Relaxed structures: AlAs0.5625P0.4375/GaAs0.5625P0.4375 on GaAs0.5625P0.4375(001)

Each layer is strained to the substrate's lattice, and an alloy is one quasirandom cell.

A superlattice of the two layers (Al24As30Ga24P18), relaxed in r2SCAN:
96
Lattice="7.8588 0 0 0 7.8588 0 0 0 33.4231" pbc="T T T"
Al 3.938 3.968 0.649
Al 7.853 3.943 0.696
Al 3.966 7.822 0.705
Al 7.821 7.843 0.752
As 1.981 3.945 2.105
As 5.879 3.943 2.103
As 1.98 7.843 2.124
P 5.878 7.842 2.107
Al 5.883 1.923 3.464
Al 1.975 1.967 3.526
Al 5.856 5.933 3.511
Al 2.007 5.892 3.571
As 3.952 1.96 4.935
As 7.835 1.96 4.919
P 3.954 5.899 4.921
As 7.838 5.898 4.93
Al 3.981 3.979 6.309
Al 3.974 7.809 6.316
Al 7.814 0 6.36
Al 7.808 3.929 6.353
As 1.979 3.944 7.715
P 5.879 3.944 7.72
As 1.98 7.844 7.715
P 5.879 7.844 7.721
Al 5.848 1.965 9.04
Al 2.014 1.959 9.12
Al 5.891 5.893 9.083
Al 1.967 5.9 9.164
P 3.956 1.959 10.462
As 7.836 1.959 10.463
P 3.953 5.9 10.463
P 7.835 5.901 10.458
Al 3.941 3.93 11.787
Al 7.849 3.979 11.831
Al 3.98 7.858 11.812
Al 7.807 7.809 11.857
As 1.98 3.945 13.236
As 5.88 3.944 13.245
As 1.979 7.844 13.21
P 5.879 7.843 13.232
Al 5.9 1.918 14.597
Al 1.958 1.951 14.633
Al 5.838 5.939 14.643
Al 2.023 5.91 14.678
As 3.94 1.946 16.03
As 7.849 5.915 16.025
As 7.847 1.945 16.056
P 3.942 5.915 16.052
Ga 7.852 3.948 17.443
Ga 3.938 3.965 17.397
Ga 3.965 7.825 17.455
Ga 7.818 7.84 17.503
As 1.981 3.946 18.847
As 5.879 3.944 18.843
P 5.877 7.842 18.847
As 1.978 7.843 18.869
Ga 5.88 1.92 20.194
Ga 5.853 5.935 20.244
Ga 1.973 1.969 20.26
Ga 2.01 5.892 20.309
As 7.832 1.96 21.645
P 3.956 5.9 21.648
As 3.951 1.961 21.661
As 7.837 5.899 21.659
Ga 3.982 3.983 23.029
Ga 3.975 7.807 23.034
Ga 7.81 0.001 23.082
Ga 7.802 3.928 23.075
As 1.977 3.945 24.429
P 5.877 3.944 24.433
As 1.978 7.844 24.427
P 5.877 7.845 24.432
Ga 5.846 1.966 25.745
Ga 2.018 1.958 25.826
Ga 5.889 5.894 25.788
Ga 1.965 5.902 25.873
P 3.956 1.959 27.16
As 7.838 1.959 27.161
P 3.952 5.899 27.161
P 7.834 5.901 27.158
Ga 3.943 3.929 28.476
Ga 7.849 3.983 28.52
Ga 7.803 7.807 28.549
Ga 3.983 7.857 28.502
As 1.981 3.945 29.917
As 5.881 3.941 29.926
As 1.978 7.845 29.893
P 5.878 7.842 29.916
Ga 5.899 1.915 31.272
Ga 1.959 1.951 31.309
Ga 5.839 5.938 31.317
Ga 2.022 5.91 31.353
As 3.941 1.947 32.713
As 7.847 1.945 32.733
P 3.943 5.913 32.729
As 7.849 5.912 32.709
